Relaxed structures: P4/nmm SmSF(001) on Pmc21 ScAlN2(010) [wurtzite (10-10)]

6 cells of SmSF(001) on 5 of ScAlN2(010), with [120] along [201]; the film is strained by −3.9% and −4.9% in the plane and +5.3% along its normal. The learned potential PET-MAD placed the film on the substrate, for up to three pairs of terminations. DFT then relaxed up to 6 Å on each side of the interface, with the rest of the substrate held and the rest of the film rigid, and the same atoms of each slab alone.

The interface (40 Al, 36 F, 80 N, 36 S, 40 Sc and 36 Sm atoms), relaxed in r2SCAN+rVV10:
268
Lattice="-6.6435 4.9339 0 -3.3217 -9.8678 0 0 0 57.6" pbc="T T F"
N -6.65 -7.006 7.082
N -3.328 -7.006 7.082
Sc -6.649 -4.965 7.056
Sc -3.328 -4.965 7.056
N -6.65 -2.072 7.082
N -3.328 -2.072 7.082
Sc -6.649 -0.031 7.056
Sc -3.328 -0.031 7.056
N -6.65 2.862 7.082
Sc -6.649 4.903 7.056
Al -4.989 -7.435 7.919
Al -8.311 -2.501 7.919
Al -4.989 -2.501 7.919
Al -1.667 -2.501 7.919
Al -4.989 2.433 7.919
N -8.311 -4.423 8.063
N -4.989 -4.423 8.063
N -1.667 -4.423 8.063
N -4.989 0.511 8.063
N -1.667 0.511 8.063
N -4.988 -6.898 9.733
N -8.31 -1.964 9.733
N -4.988 -1.964 9.733
N -1.666 -1.964 9.733
N -4.988 2.97 9.733
Al -8.309 -5.023 9.853
Al -4.988 -5.023 9.853
Al -8.309 -0.089 9.853
Al -4.988 -0.09 9.853
Al -1.666 -0.089 9.853
N -3.326 -9.559 10.758
Sc -6.647 -7.395 10.805
Sc -3.325 -7.395 10.805
N -6.648 -4.625 10.758
N -3.326 -4.625 10.758
Sc -6.647 -2.461 10.805
Sc -3.325 -2.461 10.805
N -6.648 0.309 10.758
N -3.326 0.309 10.758
Sc -6.647 2.473 10.805
Sc -3.322 -9.865 12.874
N -6.643 -7.093 12.922
N -3.322 -7.093 12.922
Sc -6.644 -4.931 12.874
Sc -3.322 -4.931 12.874
N -6.644 -2.159 12.922
N -3.322 -2.159 12.922
Sc -6.644 0.003 12.874
Sc -3.322 0.003 12.874
N -6.644 2.775 12.922
Al -4.983 -7.493 13.849
Al -8.304 -2.559 13.849
Al -4.983 -2.559 13.849
Al -1.661 -2.559 13.849
Al -4.983 2.375 13.849
N -8.304 -4.437 13.968
N -4.983 -4.437 13.968
N -1.661 -4.437 13.968
N -4.983 0.497 13.968
N -1.661 0.497 13.968
N -4.983 -6.904 15.621
N -8.304 -1.97 15.621
N -4.983 -1.97 15.621
N -1.661 -1.97 15.621
N -4.983 2.964 15.621
Al -8.304 -5.026 15.739
Al -4.983 -5.026 15.739
Al -8.304 -0.092 15.739
Al -4.983 -0.092 15.739
Al -1.661 -0.092 15.739
N -3.322 -9.56 16.667
Sc -6.644 -7.398 16.714
Sc -3.322 -7.398 16.714
N -6.644 -4.626 16.667
N -3.322 -4.626 16.667
Sc -6.644 -2.464 16.714
Sc -3.322 -2.464 16.714
N -6.644 0.308 16.667
N -3.322 0.308 16.667
Sc -6.644 2.47 16.714
Sc -3.322 -9.865 18.79
N -6.643 -7.093 18.838
N -3.322 -7.093 18.838
Sc -6.644 -4.931 18.79
Sc -3.322 -4.931 18.79
N -6.644 -2.159 18.838
N -3.322 -2.159 18.838
Sc -6.644 0.003 18.79
Sc -3.322 0.003 18.79
N -6.644 2.775 18.838
Al -4.983 -7.493 19.765
Al -8.304 -2.559 19.765
Al -4.983 -2.559 19.765
Al -1.661 -2.559 19.765
Al -4.983 2.375 19.765
N -8.304 -4.437 19.884
N -4.983 -4.437 19.884
N -1.661 -4.437 19.884
N -4.983 0.497 19.884
N -1.661 0.497 19.884
N -4.983 -6.904 21.536
N -8.304 -1.97 21.536
N -4.983 -1.97 21.536
N -1.661 -1.97 21.536
N -4.983 2.964 21.536
Al -8.304 -5.026 21.655
Al -4.983 -5.026 21.655
Al -8.304 -0.092 21.655
Al -4.983 -0.092 21.655
Al -1.661 -0.092 21.655
N -3.322 -9.56 22.582
Sc -6.644 -7.398 22.63
Sc -3.322 -7.398 22.63
N -6.644 -4.626 22.582
N -3.322 -4.626 22.582
Sc -6.644 -2.464 22.63
Sc -3.322 -2.464 22.63
N -6.644 0.308 22.582
N -3.322 0.308 22.582
Sc -6.644 2.47 22.63
N -3.315 -7.124 24.749
Sc -6.653 -4.96 24.672
Sc -3.301 -4.961 24.663
Sc -9.94 -4.926 24.713
N -6.663 -2.141 24.736
N -3.304 -2.123 24.745
Sc -6.654 0.02 24.708
Sc -3.308 0.024 24.698
N -6.628 -7.105 24.77
N -6.625 2.792 24.762
Al -4.982 -2.551 25.604
Al -4.964 -7.526 25.69
N -4.974 -4.425 25.662
Al -8.303 -2.588 25.676
Al -1.643 -2.541 25.684
N -4.978 0.53 25.748
Al -4.981 2.401 25.72
N -8.265 -4.475 25.821
N -1.691 -4.413 25.762
N -1.639 0.464 25.793
Al -4.992 -4.975 27.399
N -5.01 -1.96 27.371
N -8.366 -1.919 27.429
N -4.984 -6.891 27.474
N -1.557 -2.034 27.513
Al -4.997 -0.075 27.499
Al -1.764 -4.931 27.564
Al -1.534 -0.12 27.589
N -4.964 2.913 27.586
Al -8.252 -5.004 27.656
N -6.678 0.224 28.34
N -3.262 -9.389 28.383
N -6.51 -4.473 28.441
N -3.468 -4.452 28.439
N -3.297 0.179 28.388
Sc -6.682 -2.224 28.465
Sc -3.344 -2.244 28.479
Sc -3.266 2.217 28.513
Sc -3.298 -7.415 28.562
Sc -6.613 2.257 28.662
Sm -5.073 -4.742 30.247
S -4.283 -2.242 31.033
S -5.89 -7.292 31.052
S -2.462 -5.773 31.125
S -0.935 -0.839 31.216
S -5.899 1.091 31.247
S -7.653 -3.893 31.258
Sm -3.405 0.14 32.162
Sm -3.447 -8.03 32.373
Sm -1.808 -3.229 32.376
Sm -6.698 -1.594 32.397
Sm -5.035 3.497 32.395
F -2.62 -1.504 33.803
F -5.021 -0.658 33.798
F -7.526 0.101 33.849
F -1.808 0.926 33.792
F -4.213 1.765 33.812
F -4.223 -6.526 33.929
F -9.289 -4.774 33.871
F -3.335 -3.962 33.926
F -8.403 -2.331 33.9
F -6.746 2.595 33.907
F -6.819 -5.649 33.951
F -5.918 -3.082 33.951
Sm -5.898 -7.243 35.46
Sm -2.618 -5.621 35.485
Sm -7.538 -3.983 35.487
Sm -4.251 -2.36 35.464
Sm -0.939 -0.689 35.52
Sm -5.893 0.953 35.517
S -3.416 -8.091 36.428
S -5.076 -4.802 36.428
S -1.755 -3.157 36.428
S -6.737 -1.512 36.428
S -3.416 0.132 36.428
S -5.076 3.421 36.428
S -5.908 -7.267 38.56
S -2.587 -5.623 38.56
S -7.569 -3.978 38.56
S -4.247 -2.333 38.56
S -0.926 -0.689 38.56
S -5.908 0.956 38.56
Sm -3.417 -8.091 39.505
Sm -5.078 -4.802 39.505
Sm -1.756 -3.157 39.505
Sm -6.739 -1.513 39.505
Sm -3.417 0.132 39.505
Sm -5.078 3.421 39.505
F -4.248 -6.446 41.1
F -6.739 -5.625 41.105
F -9.231 -4.801 41.1
F -3.417 -3.981 41.105
F -5.909 -3.157 41.1
F -8.4 -2.336 41.105
F -2.587 -1.512 41.1
F -5.078 -0.692 41.105
F -7.57 0.133 41.1
F -1.757 0.953 41.105
F -4.248 1.777 41.1
F -6.739 2.598 41.105
Sm -5.908 -7.269 42.699
Sm -2.586 -5.624 42.699
Sm -7.568 -3.98 42.699
Sm -4.247 -2.335 42.699
Sm -0.925 -0.691 42.699
Sm -5.908 0.954 42.699
S -3.416 -8.091 43.644
S -5.076 -4.802 43.644
S -1.755 -3.157 43.644
S -6.737 -1.512 43.644
S -3.416 0.132 43.644
S -5.076 3.421 43.644
S -5.908 -7.267 45.775
S -2.587 -5.623 45.775
S -7.569 -3.978 45.775
S -4.247 -2.333 45.775
S -0.926 -0.689 45.775
S -5.908 0.956 45.775
Sm -3.418 -8.091 46.653
Sm -5.079 -4.802 46.653
Sm -1.757 -3.158 46.653
Sm -6.74 -1.513 46.653
Sm -3.418 0.132 46.653
Sm -5.079 3.421 46.653
F -4.244 -6.444 48.223
F -6.731 -5.624 48.228
F -9.227 -4.8 48.223
F -3.409 -3.979 48.228
F -5.905 -3.155 48.223
F -8.392 -2.335 48.228
F -2.583 -1.511 48.223
F -5.07 -0.69 48.228
F -7.566 0.134 48.223
F -1.749 0.955 48.228
F -4.244 1.779 48.223
F -6.731 2.599 48.228
Sm -5.9 -7.269 49.779
Sm -2.579 -5.624 49.779
Sm -7.561 -3.979 49.779
Sm -4.239 -2.335 49.779
Sm -0.918 -0.69 49.779
Sm -5.9 0.954 49.779
S -3.408 -8.09 50.783
S -5.069 -4.801 50.783
S -1.748 -3.156 50.783
S -6.73 -1.511 50.783
S -3.408 0.133 50.783
S -5.069 3.422 50.783

The strained slab of P4/nmm SmSF(001) alone (36 F, 36 S and 36 Sm atoms), relaxed in r2SCAN+rVV10:
108
Lattice="-6.6435 4.9339 0 -3.3217 -9.8678 0 0 0 33.6" pbc="T T F"
S -5.891 -7.256 6.941
S -2.569 -5.612 6.941
S -7.551 -3.967 6.941
S -4.23 -2.322 6.941
S -0.908 -0.678 6.941
S -5.891 0.967 6.941
Sm -3.399 -8.079 7.982
Sm -5.06 -4.789 7.982
Sm -1.738 -3.145 7.982
Sm -6.721 -1.5 7.982
Sm -3.399 0.145 7.982
Sm -5.06 3.434 7.982
F -4.23 -6.434 9.582
F -6.721 -5.612 9.585
F -9.213 -4.789 9.582
F -3.399 -3.967 9.585
F -5.891 -3.145 9.583
F -8.382 -2.322 9.585
F -2.569 -1.5 9.582
F -5.06 -0.678 9.585
F -7.552 0.145 9.582
F -1.739 0.967 9.585
F -4.23 1.789 9.582
F -6.721 2.612 9.585
Sm -5.891 -7.256 11.191
Sm -2.569 -5.611 11.192
Sm -7.552 -3.967 11.191
Sm -4.23 -2.322 11.192
Sm -0.908 -0.678 11.191
Sm -5.891 0.967 11.191
S -3.4 -8.078 12.127
S -5.061 -4.789 12.127
S -1.739 -3.144 12.127
S -6.721 -1.5 12.127
S -3.4 0.145 12.127
S -5.061 3.434 12.127
S -5.893 -7.255 14.259
S -2.571 -5.61 14.259
S -7.553 -3.965 14.259
S -4.232 -2.321 14.259
S -0.91 -0.676 14.259
S -5.893 0.968 14.259
Sm -3.402 -8.079 15.204
Sm -5.062 -4.789 15.204
Sm -1.741 -3.145 15.204
Sm -6.723 -1.5 15.204
Sm -3.402 0.145 15.204
Sm -5.062 3.434 15.204
F -4.233 -6.433 16.799
F -6.723 -5.613 16.804
F -9.215 -4.789 16.799
F -3.402 -3.968 16.804
F -5.894 -3.144 16.799
F -8.384 -2.323 16.804
F -2.572 -1.499 16.799
F -5.063 -0.679 16.804
F -7.554 0.145 16.799
F -1.741 0.966 16.804
F -4.233 1.79 16.799
F -6.723 2.61 16.804
Sm -5.892 -7.256 18.398
Sm -2.57 -5.612 18.398
Sm -7.553 -3.967 18.398
Sm -4.231 -2.322 18.398
Sm -0.909 -0.678 18.398
Sm -5.892 0.967 18.398
S -3.4 -8.078 19.343
S -5.061 -4.789 19.343
S -1.739 -3.144 19.343
S -6.721 -1.5 19.343
S -3.4 0.145 19.343
S -5.061 3.434 19.343
S -5.893 -7.255 21.475
S -2.571 -5.61 21.475
S -7.553 -3.965 21.475
S -4.232 -2.321 21.475
S -0.91 -0.676 21.475
S -5.893 0.968 21.475
Sm -3.402 -8.079 22.352
Sm -5.063 -4.79 22.352
Sm -1.741 -3.145 22.352
Sm -6.724 -1.5 22.352
Sm -3.402 0.144 22.352
Sm -5.063 3.434 22.352
F -4.229 -6.432 23.922
F -6.715 -5.611 23.927
F -9.211 -4.787 23.922
F -3.394 -3.966 23.927
F -5.889 -3.142 23.922
F -8.376 -2.322 23.927
F -2.568 -1.498 23.922
F -5.054 -0.677 23.927
F -7.55 0.147 23.922
F -1.733 0.967 23.927
F -4.229 1.791 23.922
F -6.715 2.612 23.927
Sm -5.885 -7.256 25.478
Sm -2.563 -5.612 25.478
Sm -7.546 -3.967 25.478
Sm -4.224 -2.322 25.478
Sm -0.902 -0.678 25.478
Sm -5.885 0.967 25.478
S -3.393 -8.077 26.482
S -5.053 -4.788 26.482
S -1.732 -3.143 26.482
S -6.714 -1.499 26.482
S -3.393 0.146 26.482
S -5.053 3.435 26.482
